Relaxed structures: CuAsO4

The amount of N in CuAsO4 was varied, by putting it in place of one O atom (site 2 of 2) in cells of 48, 24 and 12 atoms. In each cell the atoms and the lattice relaxed.

CuAsO4 (C2/c), relaxed in LC-ωPBE:
{"group": "C2/c", "cell": {"a": 7.568, "b": 5.979, "c": 7.253, "beta": 96.73}, "sites": [["As", "4e", 0, 0.0564, 0.25], ["Cu", "4c", 0.25, 0.25, 0], ["O", "8f", 0.0298, 0.2183, 0.0655], ["O", "8f", 0.1914, 0.0874, 0.7942]]}

N substituting for O (site 2 of 2) in CuAsO4 (C2/c), 3.12% N, spin-polarized, relaxed in HSE06:
48
Lattice="0.8641 6.0183 -7.2322 -0.8367 6.0318 7.2461 6.8047 0.0245 7.2402" pbc="T T T"
O 2.047 5.49 -5.111
Cu 2.33 4.511 -3.616
O 0.578 4.639 -3.143
N 1.697 6.617 -1.586
O 3.705 7.712 -0.472
Cu 1.91 1.522 0.018
Cu 5.743 4.546 0.003
Cu 1.949 7.53 -0.009
O 0.201 7.306 0.441
O 0.172 1.344 0.502
O 4.004 4.352 0.476
O 2.195 2.519 1.502
O 6.005 5.552 1.484
O 2.219 8.528 1.529
As 3.625 3.371 1.81
As -0.184 6.359 1.793
As 7.438 6.386 1.817
As 3.618 9.396 1.847
O 5.056 2.519 2.109
O 1.237 5.505 2.129
O 5.06 8.564 2.179
O 3.25 4.351 3.143
O 7.049 7.33 3.177
O 3.236 10.399 3.169
Cu 1.515 4.528 3.629
Cu 5.307 7.539 3.641
O 3.608 1.722 4.083
O -0.218 4.715 4.118
O 3.575 7.749 4.122
O 1.792 3.528 5.114
O 5.558 6.51 5.113
O 1.788 9.602 5.149
As 3.219 2.672 5.436
As -0.616 5.699 5.439
As 6.981 5.652 5.419
As 3.204 8.727 5.458
O 4.631 3.544 5.763
O 0.802 6.559 5.775
O 4.64 9.564 5.773
O 6.645 4.685 6.769
O 2.809 7.743 6.782
O 6.644 10.771 6.778
Cu 4.905 4.514 7.266
O 3.169 4.346 7.745
O 5.196 5.517 8.744
O 6.236 7.376 10.356
Cu 4.503 7.563 10.845
O 4.774 6.584 12.343

N substituting for O (site 2 of 2) in CuAsO4 (C2/c), 3.12% N, spin-polarized, relaxed in PBEsol:
48
Lattice="0.8691 6.0218 -6.983 -0.8426 5.9968 6.965 6.8887 0.0044 6.9793" pbc="T T T"
O 2.126 5.573 -4.943
Cu 2.351 4.524 -3.476
O 0.563 4.612 -3.11
N 1.779 6.52 -1.568
O 3.772 7.647 -0.428
Cu 1.98 7.494 -0.056
Cu 1.923 1.525 0.024
Cu 5.807 4.538 -0.001
O 0.2 7.317 0.328
O 0.151 1.382 0.436
O 4.034 4.377 0.393
O 2.202 8.552 1.449
O 2.168 2.589 1.474
O 6.027 5.606 1.456
As 3.675 3.367 1.744
As -0.174 6.347 1.702
As 7.528 6.378 1.756
As 3.662 9.372 1.761
O 5.181 2.586 2.001
O 1.313 5.552 2.013
O 5.164 8.594 2.067
O 3.311 4.37 3.095
O 7.146 7.341 3.143
O 3.287 10.388 3.104
Cu 1.537 4.502 3.484
Cu 5.36 7.503 3.504
O 3.641 1.67 3.838
O -0.234 4.649 3.883
O 3.588 7.678 3.889
O 1.766 3.426 4.934
O 5.549 6.394 4.931
O 1.741 9.487 4.966
As 3.265 2.633 5.217
As 7.068 5.642 5.209
As -0.625 5.656 5.22
As 3.231 8.682 5.242
O 4.745 3.439 5.515
O 0.856 6.458 5.529
O 4.738 9.454 5.521
O 6.739 4.632 6.568
O 2.853 7.676 6.588
O 6.736 10.697 6.572
Cu 4.968 4.485 6.985
O 3.196 4.337 7.389
O 5.214 5.557 8.431
O 6.344 7.367 10.021
Cu 4.572 7.516 10.419
O 4.784 6.462 11.886

N substituting for O (site 2 of 2) in CuAsO4 (C2/c), 3.12% N, spin-polarized, relaxed in r2SCAN:
48
Lattice="0.8625 5.8776 -7.1292 -0.8346 5.8734 7.1284 6.87 0.0153 7.1391" pbc="T T T"
O 2.074 5.408 -5.055
Cu 2.338 4.406 -3.56
O 0.558 4.467 -3.142
N 1.742 6.392 -1.583
O 3.756 7.459 -0.437
Cu 1.922 1.488 0.023
Cu 5.784 4.439 0.004
Cu 1.972 7.331 -0.03
O 4.018 4.309 0.436
O 0.198 7.185 0.387
O 0.155 1.375 0.463
O 2.199 2.503 1.508
O 6.038 5.462 1.488
O 2.225 8.35 1.499
As 3.659 3.329 1.787
As -0.175 6.243 1.757
As 7.501 6.27 1.797
As 3.65 9.198 1.809
O 5.122 2.506 2.057
O 1.274 5.413 2.072
O 5.117 8.386 2.123
O 3.3 4.302 3.139
O 3.275 10.188 3.15
O 7.126 7.206 3.178
Cu 1.535 4.412 3.573
Cu 5.352 7.344 3.589
O 3.63 1.615 3.978
O -0.229 4.531 4.009
O 3.587 7.485 4.019
O 1.799 3.388 5.057
O 5.591 6.296 5.059
O 1.779 9.307 5.083
As 3.256 2.557 5.349
As -0.617 5.509 5.348
As 7.051 5.473 5.338
As 3.228 8.462 5.369
O 4.698 3.4 5.654
O 0.829 6.344 5.663
O 4.692 9.278 5.656
O 6.726 4.505 6.702
O 2.852 7.486 6.714
O 6.717 10.438 6.706
Cu 4.959 4.394 7.155
O 3.193 4.287 7.59
O 5.239 5.42 8.632
O 6.323 7.246 10.235
Cu 4.558 7.366 10.673
O 4.81 6.362 12.17

N substituting for O (site 2 of 2) in CuAsO4 (C2/c), 3.12% N, spin-polarized, relaxed in LC-ωPBE:
48
Lattice="0.8434 5.9511 -7.2018 -0.8185 5.9641 7.215 6.7613 0.0226 7.2226" pbc="T T T"
O 2.021 5.414 -5.09
Cu 2.304 4.462 -3.598
O 0.568 4.596 -3.131
N 1.68 6.552 -1.563
O 3.67 7.622 -0.465
Cu 1.894 1.506 0.021
Cu 5.694 4.495 0.012
Cu 1.929 7.442 -0.004
O 0.195 7.219 0.435
O 0.17 1.327 0.496
O 3.969 4.302 0.479
O 2.18 2.473 1.503
O 5.959 5.47 1.493
O 2.201 8.415 1.529
As 3.597 3.329 1.809
As -0.182 6.283 1.786
As 7.38 6.309 1.824
As 3.589 9.283 1.844
O 5.016 2.474 2.106
O 1.228 5.425 2.118
O 5.019 8.445 2.173
O 3.229 4.301 3.139
O 6.997 7.249 3.177
O 3.216 10.278 3.162
Cu 1.508 4.478 3.616
Cu 5.27 7.454 3.636
O 3.582 1.704 4.068
O -0.212 4.665 4.096
O 3.551 7.662 4.108
O 1.786 3.507 5.099
O 5.529 6.459 5.11
O 1.781 9.511 5.132
As 3.199 2.645 5.418
As -0.603 5.641 5.415
As 6.936 5.594 5.413
As 3.185 8.633 5.44
O 4.6 3.517 5.744
O 0.803 6.504 5.748
O 4.608 9.476 5.752
O 6.604 4.63 6.755
O 2.798 7.659 6.762
O 6.601 10.652 6.764
Cu 4.877 4.46 7.243
O 3.154 4.292 7.713
O 5.167 5.435 8.72
O 6.203 7.291 10.327
Cu 4.483 7.479 10.808
O 4.755 6.527 12.304

N substituting for O (site 2 of 2) in CuAsO4 (C2/c), 6.25% N, spin-polarized, relaxed in HSE06:
24
Lattice="0.028 6.0095 0.014 -7.6764 -0.0363 -0.0207 2.9886 -2.9731 7.2459" pbc="T T T"
Cu -5.749 1.46 0.011
O -3.643 4.275 0.441
O 0.186 1.34 0.51
O -1.653 -0.488 1.512
O -5.446 2.449 1.497
As -0.231 0.344 1.825
As -4.029 3.327 1.793
O -6.479 -0.552 2.105
O -2.595 2.49 2.129
O -4.423 4.322 3.11
O -0.587 1.317 3.179
Cu -2.334 1.501 3.621
Cu 1.518 4.514 3.627
O -0.256 -1.361 4.101
O -4.066 1.704 4.096
O -2.083 0.491 5.106
O 1.822 3.576 5.147
As -0.666 -0.372 5.419
As -4.438 2.664 5.446
N 0.853 0.618 5.668
O -3.017 3.525 5.767
O -1.019 -1.348 6.759
O -4.824 1.691 6.772
Cu 1.094 1.535 7.245

N substituting for O (site 2 of 2) in CuAsO4 (C2/c), 6.25% N, spin-polarized, relaxed in PBEsol:
24
Lattice="0.0266 5.9996 -0.0166 -7.7656 -0.0338 -0.0172 3.0221 -3.0063 6.9559" pbc="T T T"
Cu -5.822 1.472 -0.001
O -3.692 4.31 0.34
O 0.167 1.367 0.427
O -5.569 2.543 1.442
O -1.709 -0.437 1.472
As -4.068 3.331 1.71
As -0.22 0.342 1.756
O -6.484 -0.471 2.015
O -2.568 2.55 2.008
O -4.449 4.345 3.049
O -0.577 1.329 3.138
Cu 1.512 -1.499 3.485
Cu -2.37 1.472 3.463
O -4.147 1.636 3.82
O -0.274 -1.411 3.857
O -2.194 0.368 4.894
O 1.774 3.451 4.937
As -0.677 -0.381 5.188
As -4.499 2.612 5.195
N 0.921 0.498 5.412
O -3.007 3.404 5.478
O -1.028 -1.396 6.538
O -4.861 1.615 6.543
Cu 1.109 1.483 6.917

N substituting for O (site 2 of 2) in CuAsO4 (C2/c), 6.25% N, spin-polarized, relaxed in r2SCAN:
24
Lattice="0.0279 5.8658 -0.0001 -7.7344 -0.035 -0.0251 3.0159 -2.9188 7.1311" pbc="T T T"
Cu -5.793 1.432 0.001
O -3.681 4.24 0.391
O 0.171 1.367 0.464
O -1.678 -0.441 1.498
O -5.505 2.446 1.483
As -0.227 0.371 1.792
As -4.054 3.292 1.756
O -6.505 -0.497 2.048
O -2.593 2.476 2.068
O -4.436 4.277 3.095
O -0.574 1.331 3.168
Cu -2.352 1.454 3.555
Cu 1.53 4.402 3.562
O -0.274 -1.402 3.99
O -4.118 1.59 3.973
O -2.123 0.415 5.032
O 1.813 3.428 5.077
As -0.665 -0.408 5.324
As -4.472 2.545 5.34
N 0.891 0.529 5.558
O -3.021 3.377 5.634
O -1.01 -1.383 6.68
O -4.839 1.577 6.687
Cu 1.109 1.473 7.108

N substituting for O (site 2 of 2) in CuAsO4 (C2/c), 6.25% N, spin-polarized, relaxed in LC-ωPBE:
24
Lattice="0.0252 5.9316 0.0148 -7.6115 -0.0325 -0.0377 2.9807 -2.9349 7.2304" pbc="T T T"
Cu -5.701 1.442 -0.004
O -3.617 4.217 0.428
O 0.184 1.318 0.503
O -1.635 -0.504 1.51
O -5.399 2.397 1.484
As -0.226 0.334 1.818
As -3.995 3.279 1.778
O -6.421 -0.563 2.079
O -2.573 2.437 2.11
O -4.379 4.267 3.092
O -0.575 1.303 3.164
Cu -2.305 1.484 3.605
Cu 1.512 4.458 3.62
O -0.242 -1.332 4.089
O -4.025 1.685 4.072
O -2.044 0.515 5.095
O 1.82 3.553 5.141
As -0.644 -0.357 5.407
As -4.392 2.636 5.418
N 0.856 0.631 5.663
O -2.983 3.499 5.739
O -0.993 -1.328 6.739
O -4.771 1.669 6.739
Cu 1.098 1.512 7.227

N substituting for O (site 2 of 2) in CuAsO4 (C2/c), 12.5% N, spin-polarized, relaxed in HSE06:
12
Lattice="3.8349 -2.9377 0.0169 3.8933 3.0133 0.0555 -0.7966 0.0397 7.2792" pbc="T T T"
Cu 1.951 1.499 0.047
O 4.028 -1.635 0.497
O 6.095 -0.448 1.6
As 3.613 -2.602 1.833
O 1.217 -0.508 2.134
O 3.256 -1.607 3.17
Cu 5.406 1.557 3.693
O 3.666 1.705 4.186
O 5.709 0.637 5.229
As 3.274 2.675 5.523
N 0.883 0.673 5.722
O 2.921 1.701 6.855

N substituting for O (site 2 of 2) in CuAsO4 (C2/c), 12.5% N, spin-polarized, relaxed in PBEsol:
12
Lattice="3.8754 -2.9621 0.035 3.9288 3.0302 0.0019 -0.8331 -0.0463 6.8448" pbc="T T T"
O 4.058 -1.612 0.414
O 6.097 -0.353 1.496
As 3.673 -2.622 1.76
O 1.313 -0.418 2.008
O 3.312 -1.625 3.135
Cu 5.438 1.524 3.452
O 3.644 1.622 3.767
O 5.617 0.418 4.884
As 3.267 2.632 5.123
N 0.947 0.454 5.349
O 2.936 1.618 6.471
Cu 1.135 1.466 6.837

N substituting for O (site 2 of 2) in CuAsO4 (C2/c), 12.5% N, spin-polarized, relaxed in r2SCAN:
12
Lattice="3.8563 -2.8828 0.027 3.913 2.954 0.0302 -0.8132 -0.0028 7.1044" pbc="T T T"
Cu 1.962 1.469 0.018
O 4.038 -1.539 0.458
O 6.106 -0.385 1.561
As 3.642 -2.512 1.804
O 1.252 -0.446 2.071
O 3.29 -1.538 3.168
Cu 5.422 1.507 3.594
O 3.645 1.58 4.005
O 5.68 0.517 5.104
As 3.276 2.555 5.358
N 0.918 0.537 5.564
O 2.94 1.585 6.712

N substituting for O (site 2 of 2) in CuAsO4 (C2/c), 12.5% N, spin-polarized, relaxed in LC-ωPBE:
12
Lattice="3.8026 -2.901 0.0243 3.856 2.9698 0.062 -0.7761 0.0387 7.2568" pbc="T T T"
Cu 1.93 1.471 0.049
O 3.99 -1.625 0.496
O 6.041 -0.47 1.61
As 3.584 -2.577 1.834
O 1.207 -0.524 2.124
O 3.235 -1.584 3.162
Cu 5.366 1.536 3.693
O 3.64 1.688 4.179
O 5.677 0.654 5.231
As 3.253 2.643 5.516
N 0.883 0.679 5.718
O 2.903 1.67 6.838
